Relaxed structures from a DFT study of Ni(MeCp)2 adsorbed on hydroxylated α-Al2O3(0001), with 15.3 bridging OH per nm²

They can include metastable forms and reference structures, such as a clean host or a free molecule. Learned potentials proposed many of the starting structures, and made any amorphous part.

The free adsorbate (C12H14Ni, net moment 2 μB), relaxed in r2SCAN+rVV10:
27
C12H14Ni
Ni 0.271 0.552 0.042
C -0.936 -0.09 1.715
C -1.796 0.377 0.682
C -2.85 -0.413 -0.018
C -1.48 1.748 0.46
C -0.438 2.122 1.352
C -0.101 0.984 2.129
H -0.915 -1.098 2.104
H -3.004 -0.054 -1.037
H -2.586 -1.47 -0.068
H -3.809 -0.339 0.504
H -1.947 2.385 -0.276
H 0.029 3.093 1.411
H 0.669 0.936 2.884
C 2.312 -0.058 -0.331
C 1.438 -1.106 -0.737
C 1.417 -2.499 -0.204
C 0.605 -0.583 -1.766
C 0.966 0.774 -1.995
C 2.023 1.099 -1.106
H 3.056 -0.132 0.449
H 2.095 -3.146 -0.768
H 0.419 -2.934 -0.27
H 1.731 -2.528 0.841
H -0.179 -1.126 -2.273
H 0.502 1.444 -2.703
H 2.506 2.06 -1.017

A slab (Al49C12H35NiO84, net moment 2 μB), relaxed in r2SCAN+rVV10 with the first 35 atoms held:
181
Lattice="12.5758 0 0 -6.2879 10.891 0 0 0 28" pbc="T T F"
Al 0.001 0 5
Al 8.085 1.556 5
Al 3.594 3.112 5
Al -0.897 4.668 5
Al 7.187 6.224 5
Al 2.696 7.78 5
Al -1.796 9.335 5
O 11.002 0.59 5.137
O 1.299 1.069 5.137
O 3.871 1.453 5.137
O 6.511 2.146 5.137
O 9.383 2.625 5.137
O -0.621 3.009 5.137
O 2.019 3.702 5.137
O 4.892 4.181 5.137
O 7.464 4.565 5.137
O -2.472 5.258 5.137
O 0.401 5.737 5.137
O 2.972 6.121 5.137
O 5.612 6.814 5.137
O -4.091 7.293 5.137
O -1.519 7.677 5.137
O 1.121 8.369 5.137
O 3.994 8.848 5.137
O 6.565 9.233 5.137
O -3.37 9.925 5.137
O -0.498 10.404 5.137
O 2.074 10.789 5.137
Al 5.391 1.038 6.002
Al 0.899 2.594 6.002
Al 8.984 4.149 6.002
Al 4.492 5.705 6.002
Al 0.001 7.261 6.002
Al -4.49 8.817 6.002
Al 3.594 10.373 6.002
Al 2.696 0.519 6.282
Al 10.78 2.075 6.281
Al 6.289 3.631 6.281
Al 1.797 5.187 6.281
Al -2.694 6.743 6.281
Al 5.391 8.299 6.281
Al 0.898 9.854 6.281
O 4.275 0.066 7.282
O 6.789 0.559 7.278
O 9.598 0.933 7.279
O -0.216 1.621 7.282
O 2.297 2.115 7.279
O 5.106 2.489 7.279
O 7.869 3.177 7.28
O 10.382 3.671 7.278
O 0.615 4.045 7.279
O 3.377 4.732 7.28
O 5.89 5.227 7.278
O 8.7 5.601 7.279
O -1.115 6.289 7.281
O 1.399 6.782 7.277
O 4.208 7.156 7.277
O 6.97 7.845 7.281
O -3.092 8.339 7.279
O -0.284 8.712 7.279
O 2.478 9.401 7.28
O 4.992 9.895 7.279
O -4.775 10.268 7.28
Al 2.697 7.777 8.146
Al 8.086 1.555 8.152
Al 3.594 3.11 8.151
Al -0.897 4.667 8.151
Al 7.188 6.222 8.15
Al -1.796 9.335 8.152
Al -6.287 10.889 8.153
Al 5.388 1.039 8.612
Al 0.895 2.593 8.612
Al 8.98 4.15 8.612
Al 4.491 5.705 8.61
Al -0.004 7.263 8.61
Al -4.494 8.818 8.613
Al 3.591 10.374 8.612
O 8.36 0.121 9.463
O 11.185 0.478 9.471
O 1.112 0.965 9.469
O 3.869 1.677 9.465
O 6.694 2.034 9.467
O 9.198 2.521 9.466
O -0.623 3.233 9.465
O 2.201 3.588 9.469
O 4.705 4.075 9.466
O 7.462 4.789 9.461
O -2.288 5.146 9.469
O 0.212 5.633 9.464
O 2.969 6.342 9.458
O 5.795 6.704 9.468
O 8.299 7.188 9.466
O -1.521 7.9 9.466
O 1.303 8.257 9.466
O 3.808 8.741 9.463
O 6.563 9.456 9.467
O -3.187 9.813 9.47
O -0.685 10.3 9.467
Al 2.696 0.518 10.389
Al 10.78 2.074 10.39
Al 6.291 3.63 10.391
Al 1.793 5.184 10.381
Al -2.694 6.741 10.391
Al 5.389 8.297 10.393
Al 0.899 9.854 10.386
Al 12.554 0.02 10.726
Al 8.062 1.578 10.723
Al 3.573 3.132 10.723
Al -0.921 4.688 10.721
Al 7.168 6.242 10.718
Al 2.674 7.797 10.709
Al -1.818 9.355 10.725
O 6.936 0.444 11.608
H 4.823 0.6 11.649
O 9.602 1.101 11.571
O -0.423 1.542 11.632
O 2.45 2.002 11.616
O 5.113 2.658 11.572
O 7.659 3.096 11.627
O -2.044 3.556 11.612
O 0.62 4.216 11.571
O 3.175 4.662 11.62
O 6.035 5.116 11.593
H 3.922 5.285 11.605
O 8.706 5.766 11.567
O -1.318 6.21 11.631
O 1.554 6.667 11.607
H -0.567 6.83 11.643
O 4.208 7.327 11.572
O 6.768 7.766 11.626
O -2.944 8.223 11.611
H 7.52 8.382 11.648
O -0.276 8.879 11.575
O 2.277 9.323 11.613
O 5.137 9.78 11.61
H 3.03 9.939 11.638
O -4.768 10.435 11.571
O -2.219 10.877 11.63
H 0.329 2.157 11.657
H 8.406 3.717 11.659
H 7.319 0.169 12.445
H 2.853 1.71 12.437
H -1.648 3.274 12.44
H 1.961 6.367 12.424
H -2.559 7.94 12.443
H 9.761 1.37 12.475
H 5.306 2.892 12.479
H 0.764 4.51 12.471
H 6.368 4.862 12.458
H 8.865 6.001 12.481
H 4.32 7.561 12.495
H -0.12 9.149 12.48
H 5.502 9.497 12.452
H -4.601 10.692 12.477
H 2.216 8.275 13.604
H 4.292 4.888 13.709
H 6.018 6.97 13.658
H 0.154 6.258 14.107
H 1.529 5.168 14.336
C 5.668 6.451 14.542
C 4.783 5.33 14.566
C 2.301 8.093 14.667
C 0.887 5.904 14.837
H 3.565 9.811 15.33
C 1.694 7.031 15.4
H 0.352 5.375 15.627
C 3.005 8.923 15.584
H 2.976 3.549 15.683
Ni 3.873 6.949 15.663
C 4.602 4.926 15.919
C 6.027 6.743 15.885
H 6.67 7.547 16.208
C 3.777 3.775 16.39
H 4.386 2.873 16.496
C 5.372 5.807 16.731
C 2.031 7.216 16.77
C 2.838 8.383 16.886
H 3.323 3.979 17.362
H 1.736 6.564 17.579
H 5.428 5.777 17.809
H 3.256 8.777 17.8

A slab (Al49C12H35NiO84, net moment 2 μB), relaxed in r2SCAN+rVV10 with the first 35 atoms held:
181
Lattice="12.5758 0 0 -6.2879 10.891 0 0 0 28" pbc="T T F"
Al 0.001 0 5
Al 8.085 1.556 5
Al 3.594 3.112 5
Al -0.897 4.668 5
Al 7.187 6.224 5
Al 2.696 7.78 5
Al -1.796 9.335 5
O 11.002 0.59 5.137
O 1.299 1.069 5.137
O 3.871 1.453 5.137
O 6.511 2.146 5.137
O 9.383 2.625 5.137
O -0.621 3.009 5.137
O 2.019 3.702 5.137
O 4.892 4.181 5.137
O 7.464 4.565 5.137
O -2.472 5.258 5.137
O 0.401 5.737 5.137
O 2.972 6.121 5.137
O 5.612 6.814 5.137
O -4.091 7.293 5.137
O -1.519 7.677 5.137
O 1.121 8.369 5.137
O 3.994 8.848 5.137
O 6.565 9.233 5.137
O -3.37 9.925 5.137
O -0.498 10.404 5.137
O 2.074 10.789 5.137
Al 5.391 1.038 6.002
Al 0.899 2.594 6.002
Al 8.984 4.149 6.002
Al 4.492 5.705 6.002
Al 0.001 7.261 6.002
Al -4.49 8.817 6.002
Al 3.594 10.373 6.002
Al 2.696 0.519 6.281
Al 10.78 2.075 6.281
Al 6.289 3.631 6.281
Al 1.797 5.187 6.281
Al -2.695 6.743 6.28
Al 5.39 8.299 6.281
Al 0.899 9.854 6.281
O 4.276 0.066 7.281
O 6.789 0.559 7.279
O 9.597 0.933 7.28
O -0.216 1.621 7.281
O 2.297 2.115 7.278
O 5.107 2.489 7.278
O 7.868 3.177 7.282
O 10.382 3.67 7.277
O 0.614 4.044 7.277
O 3.377 4.733 7.281
O 5.891 5.227 7.278
O 8.698 5.601 7.279
O -1.115 6.289 7.279
O 1.399 6.784 7.278
O 4.208 7.157 7.279
O 6.97 7.845 7.281
O -3.092 8.339 7.278
O -0.283 8.713 7.279
O 2.478 9.4 7.282
O 4.992 9.895 7.279
O -4.775 10.268 7.279
Al 3.595 3.11 8.149
Al -0.898 4.667 8.147
Al 0.001 -0.001 8.152
Al 8.085 1.554 8.152
Al 7.187 6.223 8.151
Al 2.696 7.778 8.153
Al -1.795 9.334 8.152
Al 5.387 1.038 8.613
Al 0.897 2.594 8.611
Al 8.979 4.149 8.611
Al 4.489 5.706 8.612
Al -0.002 7.263 8.611
Al -4.494 8.819 8.611
Al 3.591 10.373 8.613
O 8.361 0.121 9.467
O 11.185 0.478 9.47
O 1.112 0.964 9.466
O 3.867 1.677 9.462
O 6.695 2.034 9.469
O 9.197 2.521 9.468
O -0.623 3.232 9.462
O 2.201 3.592 9.468
O 4.707 4.075 9.464
O 7.462 4.789 9.466
O -2.293 5.143 9.465
O 0.215 5.632 9.46
O 2.971 6.345 9.464
O 5.796 6.701 9.468
O 8.297 7.189 9.465
O -1.522 7.903 9.461
O 1.304 8.256 9.474
O 3.807 8.745 9.468
O 6.563 9.457 9.464
O -3.188 9.814 9.468
O -0.683 10.3 9.468
Al 2.696 0.518 10.392
Al 10.779 2.075 10.386
Al 6.29 3.629 10.389
Al 1.795 5.186 10.388
Al -2.697 6.742 10.384
Al 5.393 8.298 10.388
Al 0.899 9.853 10.392
Al 12.555 0.02 10.723
Al 8.063 1.576 10.724
Al 3.574 3.128 10.716
Al -0.92 4.688 10.713
Al 7.163 6.243 10.722
Al 2.676 7.801 10.725
Al -1.82 9.357 10.723
O 6.939 0.443 11.613
O 9.606 1.105 11.574
O -0.416 1.55 11.623
O 2.438 2.007 11.598
H 0.341 2.163 11.617
O 5.112 2.654 11.566
O 7.661 3.098 11.631
O -2.035 3.558 11.621
O 0.615 4.229 11.577
O 3.183 4.658 11.615
O 6.037 5.111 11.61
H 3.941 5.268 11.633
O 8.702 5.772 11.579
O -1.32 6.218 11.595
O 1.56 6.666 11.619
H -0.579 6.846 11.603
O 4.218 7.324 11.571
O 6.765 7.766 11.627
O -2.944 8.223 11.611
H 7.519 8.379 11.65
O -0.279 8.878 11.574
O 2.273 9.321 11.632
O 5.143 9.781 11.614
O -4.769 10.438 11.571
O -2.222 10.877 11.627
H 4.813 0.607 11.656
H 8.412 3.715 11.66
H 3.025 9.937 11.656
H 7.333 0.16 12.441
H -1.607 3.261 12.429
H 6.427 4.827 12.44
H 1.968 6.354 12.431
H -2.554 7.947 12.445
H 5.544 9.496 12.438
H 9.761 1.385 12.475
H 2.77 1.751 12.462
H 5.278 2.889 12.478
H 0.71 4.508 12.492
H 8.841 6.083 12.474
H 4.386 7.591 12.474
H -0.133 9.152 12.479
H -4.59 10.677 12.48
H 2.456 3.888 13.55
H 0.133 6.821 13.653
H -1.909 5.108 13.847
H 0.376 2.188 13.874
C 2.03 3.564 14.493
C -0.269 6.426 14.575
C 0.939 2.663 14.666
C -1.361 5.518 14.682
H 3.811 5.56 15.219
H 2.031 7.746 15.424
Ni 0.415 4.591 15.524
C 2.487 3.971 15.779
C 0.198 6.732 15.884
C 3.648 4.869 16.048
C 0.718 2.514 16.061
C -1.571 5.257 16.062
H 4.568 4.289 16.176
C 1.291 7.69 16.224
H 0.893 8.699 16.371
H -0.054 1.917 16.522
H -2.311 4.59 16.477
C 1.669 3.32 16.745
C -0.612 6.004 16.801
H 3.505 5.455 16.957
H 1.803 7.404 17.143
H 1.749 3.437 17.816
H -0.5 6.006 17.875

A slab (Al49C12H35NiO84, net moment 2 μB), relaxed in r2SCAN+rVV10 with the first 35 atoms held:
181
Lattice="12.5758 0 0 -6.2879 10.891 0 0 0 28" pbc="T T F"
Al 0.001 0 5
Al 8.085 1.556 5
Al 3.594 3.112 5
Al -0.897 4.668 5
Al 7.187 6.224 5
Al 2.696 7.78 5
Al -1.796 9.335 5
O 11.002 0.59 5.137
O 1.299 1.069 5.137
O 3.871 1.453 5.137
O 6.511 2.146 5.137
O 9.383 2.625 5.137
O -0.621 3.009 5.137
O 2.019 3.702 5.137
O 4.892 4.181 5.137
O 7.464 4.565 5.137
O -2.472 5.258 5.137
O 0.401 5.737 5.137
O 2.972 6.121 5.137
O 5.612 6.814 5.137
O -4.091 7.293 5.137
O -1.519 7.677 5.137
O 1.121 8.369 5.137
O 3.994 8.848 5.137
O 6.565 9.233 5.137
O -3.37 9.925 5.137
O -0.498 10.404 5.137
O 2.074 10.789 5.137
Al 5.391 1.038 6.002
Al 0.899 2.594 6.002
Al 8.984 4.149 6.002
Al 4.492 5.705 6.002
Al 0.001 7.261 6.002
Al -4.49 8.817 6.002
Al 3.594 10.373 6.002
Al 2.696 0.519 6.28
Al 10.78 2.075 6.281
Al 6.289 3.631 6.281
Al 1.797 5.187 6.281
Al -2.694 6.742 6.281
Al 5.39 8.298 6.282
Al 0.899 9.854 6.281
O 4.275 0.066 7.281
O 6.789 0.56 7.278
O 9.598 0.933 7.279
O -0.216 1.621 7.28
O 2.298 2.115 7.277
O 5.107 2.489 7.278
O 7.868 3.177 7.282
O 10.381 3.671 7.278
O 0.615 4.045 7.279
O 3.377 4.734 7.28
O 5.891 5.228 7.279
O 8.699 5.601 7.279
O -1.114 6.289 7.281
O 1.399 6.782 7.279
O 4.208 7.156 7.28
O 6.97 7.845 7.282
O -3.092 8.338 7.278
O -0.283 8.712 7.278
O 2.479 9.4 7.281
O 4.993 9.894 7.279
O -4.775 10.268 7.279
Al 0.002 0 8.15
Al 3.595 3.111 8.148
Al -1.795 9.334 8.149
Al 8.087 1.555 8.152
Al -0.897 4.666 8.152
Al 7.188 6.222 8.153
Al 2.696 7.778 8.153
Al 5.388 1.038 8.61
Al 0.896 2.595 8.611
Al 8.981 4.151 8.612
Al 4.489 5.707 8.613
Al -0.002 7.261 8.612
Al -4.494 8.817 8.612
Al 3.591 10.372 8.612
O 8.361 0.121 9.464
O 11.185 0.477 9.467
O 1.113 0.964 9.464
O 3.869 1.678 9.461
O 6.693 2.033 9.471
O 9.196 2.521 9.467
O -0.624 3.232 9.462
O 2.203 3.591 9.467
O 4.708 4.077 9.464
O 7.462 4.789 9.465
O -2.289 5.146 9.468
O 0.214 5.631 9.466
O 2.97 6.344 9.466
O 5.796 6.702 9.471
O 8.299 7.188 9.468
O -1.522 7.9 9.463
O 1.305 8.257 9.469
O 3.808 8.743 9.469
O 6.565 9.456 9.467
O -3.19 9.813 9.469
O -0.682 10.297 9.462
Al 2.695 0.518 10.388
Al 10.779 2.074 10.386
Al 6.291 3.631 10.388
Al 1.796 5.185 10.393
Al -2.693 6.742 10.391
Al 5.391 8.298 10.39
Al 0.901 9.851 10.387
Al 12.555 0.018 10.718
Al 8.063 1.576 10.723
Al 3.574 3.129 10.713
Al -0.921 4.689 10.723
Al 7.165 6.246 10.726
Al 2.674 7.798 10.726
Al -1.815 9.352 10.716
O 6.94 0.442 11.611
H 4.828 0.613 11.621
O 9.605 1.101 11.571
O -0.416 1.548 11.617
O 2.446 2.002 11.6
H 0.332 2.171 11.601
O 5.111 2.662 11.574
O 7.663 3.097 11.63
O -2.047 3.557 11.609
O 0.619 4.212 11.568
O 3.178 4.652 11.623
O 6.044 5.111 11.617
H 3.927 5.272 11.645
O 8.706 5.771 11.571
O -1.323 6.21 11.626
O 1.545 6.667 11.607
O 4.216 7.322 11.57
O 6.764 7.768 11.632
O -2.942 8.23 11.613
O -0.276 8.881 11.568
O 2.273 9.32 11.63
O 5.142 9.782 11.613
O -4.773 10.448 11.588
O -2.208 10.883 11.604
H 8.418 3.71 11.651
H -0.569 6.823 11.653
H 7.518 8.381 11.661
H 3.027 9.934 11.653
H 7.337 0.15 12.436
H -1.663 3.293 12.449
H 6.457 4.82 12.434
H -2.554 7.948 12.445
H 5.543 9.496 12.437
H 9.764 1.372 12.475
H 2.787 1.739 12.46
H 5.25 2.963 12.472
H 0.763 4.425 12.491
H 8.88 6.022 12.477
H 1.902 6.388 12.454
H 4.382 7.577 12.477
H -0.114 9.13 12.477
H -4.653 10.764 12.485
H 2.594 3.639 13.61
H -2.779 10.542 13.701
H 5.604 1.26 13.752
H 0.377 2.09 13.768
C 2.072 3.355 14.515
C 0.892 2.556 14.597
C 5.654 1.284 14.841
C -2.808 10.75 14.763
H 6.564 0.752 15.138
H 5.777 2.322 15.162
C 4.446 0.651 15.45
H 4.334 4.643 15.38
H -4.626 9.674 15.497
Ni 2.477 1.567 15.684
C -3.763 10.287 15.711
C 2.442 3.75 15.831
C 0.532 2.46 15.968
C 3.603 4.616 16.19
H -0.302 1.903 16.368
H 3.283 5.645 16.377
C 1.488 3.19 16.727
C 4.076 0.675 16.824
C -3.394 10.79 16.986
H 4.107 4.264 17.093
H 4.601 1.203 17.607
H 1.505 3.287 17.803
H -3.93 10.637 17.91

A slab (Al49C12H35NiO84, net moment 2 μB), relaxed in r2SCAN+rVV10 with the first 35 atoms held:
181
Lattice="12.5758 0 0 -6.2879 10.891 0 0 0 28" pbc="T T F"
Al 0.001 0 5
Al 8.085 1.556 5
Al 3.594 3.112 5
Al -0.897 4.668 5
Al 7.187 6.224 5
Al 2.696 7.78 5
Al -1.796 9.335 5
O 11.002 0.59 5.137
O 1.299 1.069 5.137
O 3.871 1.453 5.137
O 6.511 2.146 5.137
O 9.383 2.625 5.137
O -0.621 3.009 5.137
O 2.019 3.702 5.137
O 4.892 4.181 5.137
O 7.464 4.565 5.137
O -2.472 5.258 5.137
O 0.401 5.737 5.137
O 2.972 6.121 5.137
O 5.612 6.814 5.137
O -4.091 7.293 5.137
O -1.519 7.677 5.137
O 1.121 8.369 5.137
O 3.994 8.848 5.137
O 6.565 9.233 5.137
O -3.37 9.925 5.137
O -0.498 10.404 5.137
O 2.074 10.789 5.137
Al 5.391 1.038 6.002
Al 0.899 2.594 6.002
Al 8.984 4.149 6.002
Al 4.492 5.705 6.002
Al 0.001 7.261 6.002
Al -4.49 8.817 6.002
Al 3.594 10.373 6.002
Al 2.696 0.519 6.281
Al 10.78 2.075 6.281
Al 6.289 3.631 6.281
Al 1.797 5.187 6.281
Al -2.694 6.743 6.281
Al 5.39 8.299 6.282
Al 0.899 9.854 6.282
O 4.276 0.065 7.281
O 6.789 0.559 7.279
O 9.598 0.933 7.28
O -0.216 1.621 7.281
O 2.297 2.115 7.278
O 5.107 2.488 7.278
O 7.869 3.177 7.281
O 10.382 3.67 7.278
O 0.615 4.045 7.278
O 3.377 4.733 7.28
O 5.891 5.227 7.278
O 8.699 5.6 7.279
O -1.115 6.289 7.28
O 1.399 6.783 7.279
O 4.208 7.156 7.279
O 6.97 7.845 7.281
O -3.093 8.338 7.278
O -0.283 8.712 7.279
O 2.479 9.4 7.282
O 4.992 9.894 7.279
O -4.775 10.268 7.279
Al 3.595 3.11 8.149
Al -0.897 4.666 8.148
Al 0.002 -0.001 8.151
Al 8.085 1.554 8.152
Al 7.187 6.222 8.151
Al 2.697 7.777 8.153
Al -1.796 9.334 8.152
Al 5.387 1.037 8.613
Al 0.898 2.594 8.611
Al 8.979 4.149 8.611
Al 4.489 5.705 8.612
Al -0.002 7.263 8.61
Al -4.494 8.819 8.612
Al 3.59 10.373 8.612
O 8.361 0.12 9.466
O 11.185 0.478 9.469
O 1.111 0.963 9.466
O 3.867 1.676 9.461
O 6.696 2.033 9.468
O 9.197 2.521 9.467
O -0.621 3.233 9.463
O 2.202 3.592 9.467
O 4.708 4.074 9.463
O 7.462 4.788 9.465
O -2.291 5.143 9.467
O 0.215 5.632 9.463
O 2.971 6.345 9.464
O 5.796 6.701 9.468
O 8.297 7.188 9.465
O -1.523 7.9 9.462
O 1.305 8.256 9.471
O 3.808 8.744 9.468
O 6.563 9.456 9.465
O -3.188 9.813 9.468
O -0.684 10.298 9.468
Al 2.696 0.517 10.393
Al 10.78 2.074 10.382
Al 6.29 3.628 10.389
Al 1.798 5.186 10.389
Al -2.699 6.742 10.383
Al 5.392 8.297 10.388
Al 0.9 9.852 10.392
Al 12.554 0.019 10.723
Al 8.063 1.575 10.724
Al 3.575 3.128 10.716
Al -0.916 4.688 10.715
Al 7.163 6.242 10.722
Al 2.675 7.8 10.725
Al -1.82 9.357 10.724
O 6.938 0.443 11.611
O 9.607 1.105 11.572
O -0.415 1.55 11.622
O 2.437 2.006 11.594
H 0.346 2.157 11.61
O 5.113 2.652 11.564
O 7.662 3.096 11.63
O -2.035 3.557 11.617
O 0.619 4.226 11.58
O 3.183 4.656 11.615
O 6.038 5.11 11.61
H 3.937 5.271 11.634
O 8.703 5.77 11.575
O -1.318 6.219 11.605
O 1.555 6.667 11.614
H -0.579 6.851 11.586
O 4.218 7.323 11.568
O 6.764 7.765 11.629
O -2.946 8.223 11.61
O -0.278 8.874 11.569
O 2.273 9.32 11.632
O 5.142 9.78 11.612
O -4.771 10.438 11.572
O -2.224 10.876 11.627
H 4.811 0.606 11.658
H 8.412 3.714 11.658
H 7.518 8.379 11.65
H 3.025 9.936 11.656
H 7.32 0.16 12.444
H -1.611 3.252 12.424
H 6.427 4.824 12.439
H 1.939 6.374 12.445
H -2.559 7.949 12.445
H 5.539 9.495 12.439
H 9.76 1.381 12.475
H 2.759 1.758 12.464
H 5.282 2.877 12.479
H 0.745 4.499 12.492
H 8.847 6.064 12.475
H 4.386 7.576 12.475
H -0.114 9.113 12.482
H -4.594 10.685 12.479
H 2.696 3.847 13.629
H -0.091 6.533 13.586
H 0.389 2.455 13.804
H -2.242 4.941 13.788
C 2.237 3.49 14.542
C 1.003 2.778 14.634
C -0.071 6.396 14.656
C -2.337 5.137 14.857
H -3.177 5.829 14.994
H 1.832 7.385 15.285
H 9.97 4.207 15.363
C -1.08 5.725 15.407
C 0.932 6.852 15.556
Ni 0.821 4.688 15.661
H 11.289 1.808 15.831
C 2.719 3.683 15.864
C 0.721 2.534 16.007
H 3.621 4.21 16.138
C -0.461 1.798 16.545
H -0.214 0.751 16.746
C 1.787 3.098 16.764
C -0.685 5.766 16.774
C 0.553 6.462 16.866
H -0.817 2.234 17.481
H -1.23 5.329 17.598
H 1.86 3.098 17.842
H 1.117 6.634 17.77

The free adsorbate (C12H14Ni, net moment 2 μB), relaxed in r2SCAN+rVV10:
27
C12H14Ni
Ni -0.556 -0.455 -0.153
C 0.729 -1.739 1.021
C 1.522 -1.068 0.048
C 2.686 -0.174 0.316
C 1.031 -1.454 -1.232
C -0.051 -2.358 -1.048
C -0.238 -2.535 0.347
H 0.839 -1.644 2.091
H 2.811 0.564 -0.477
H 2.57 0.359 1.261
H 3.615 -0.75 0.377
H 1.412 -1.103 -2.179
H -0.641 -2.81 -1.831
H -0.996 -3.145 0.815
C -1.609 0.982 1.072
C -0.771 1.686 0.161
C 0.32 2.639 0.515
C -1.205 1.348 -1.153
C -2.303 0.45 -1.051
C -2.553 0.224 0.328
H -1.525 1.013 2.149
H -0.066 3.659 0.606
H 1.101 2.651 -0.246
H 0.781 2.379 1.469
H -0.761 1.707 -2.069
H -2.835 0.002 -1.875
H -3.308 -0.428 0.738
